Relaxed structures: Mg(0001) on W-ended WC(0001) (tungsten carbide structure)

The metal film is strained to fit the substrate, and the learned potential PET-MAD placed it. DFT then relaxed the substrate's upper half and the film's two nearest planes, with the rest of the film rigid.

The substrate's slab alone (27 C and 27 W atoms), relaxed in r2SCAN+rVV10:
54
Lattice="8.7201 0 0 4.3601 7.5518 0 0 0 27.9426" pbc="T T F"
C 1.447 0.84 5.5
C 4.353 0.84 5.5
C 7.26 0.84 5.5
C 2.9 3.357 5.5
C 5.807 3.357 5.5
C 8.713 3.357 5.5
C 4.353 5.874 5.5
C 7.26 5.874 5.5
C 10.167 5.874 5.5
W 2.904 0.001 6.59
W 5.81 0.001 6.59
W 8.717 0.001 6.59
W 4.357 2.518 6.59
W 7.263 2.518 6.59
W 10.17 2.518 6.59
W 5.81 5.036 6.59
W 8.717 5.036 6.59
W 11.624 5.036 6.59
C 1.453 0.839 8.089
C 4.36 0.839 8.089
C 7.267 0.839 8.089
C 2.907 3.356 8.089
C 5.813 3.356 8.089
C 8.72 3.356 8.089
C 4.36 5.874 8.089
C 7.267 5.874 8.089
C 10.173 5.874 8.089
W 2.905 -0.001 9.461
W 5.812 -0.001 9.461
W 8.719 -0.001 9.461
W 4.359 2.517 9.461
W 7.265 2.517 9.461
W 10.172 2.517 9.461
W 5.812 5.034 9.461
W 8.719 5.034 9.461
W 11.625 5.034 9.461
C 1.451 0.838 10.905
C 4.358 0.838 10.905
C 7.265 0.838 10.905
C 2.905 3.356 10.905
C 5.811 3.356 10.905
C 8.718 3.356 10.905
C 4.358 5.873 10.905
C 7.265 5.873 10.905
C 10.171 5.873 10.905
W 4.358 2.516 12.26
W 7.265 2.516 12.26
W 10.171 2.516 12.26
W 5.811 5.034 12.26
W 8.718 5.034 12.26
W 11.625 5.034 12.26
W 7.265 7.551 12.26
W 10.171 7.551 12.26
W 13.078 7.551 12.26

The strained film alone (28 Mg atoms), relaxed in r2SCAN+rVV10:
28
Lattice="8.7201 0 0 4.3601 7.5518 0 0 0 27.9426" pbc="T T F"
Mg 5.208 0.06 14.521
Mg 8.322 1.139 14.521
Mg 2.716 2.218 14.521
Mg 5.83 3.297 14.521
Mg 8.945 4.375 14.521
Mg 3.339 5.454 14.521
Mg 6.453 6.533 14.521
Mg 3.339 0.42 17.084
Mg 6.453 1.499 17.084
Mg 9.568 2.577 17.084
Mg 3.962 3.656 17.084
Mg 7.076 4.735 17.084
Mg 10.19 5.814 17.084
Mg 4.585 6.893 17.084
Mg 5.208 0.06 19.646
Mg 8.322 1.139 19.646
Mg 2.716 2.218 19.646
Mg 5.83 3.297 19.646
Mg 8.945 4.375 19.646
Mg 3.339 5.454 19.646
Mg 6.453 6.533 19.646
Mg 3.339 0.42 22.209
Mg 6.453 1.499 22.209
Mg 9.568 2.577 22.209
Mg 3.962 3.656 22.209
Mg 7.076 4.735 22.209
Mg 10.19 5.814 22.209
Mg 4.585 6.893 22.209
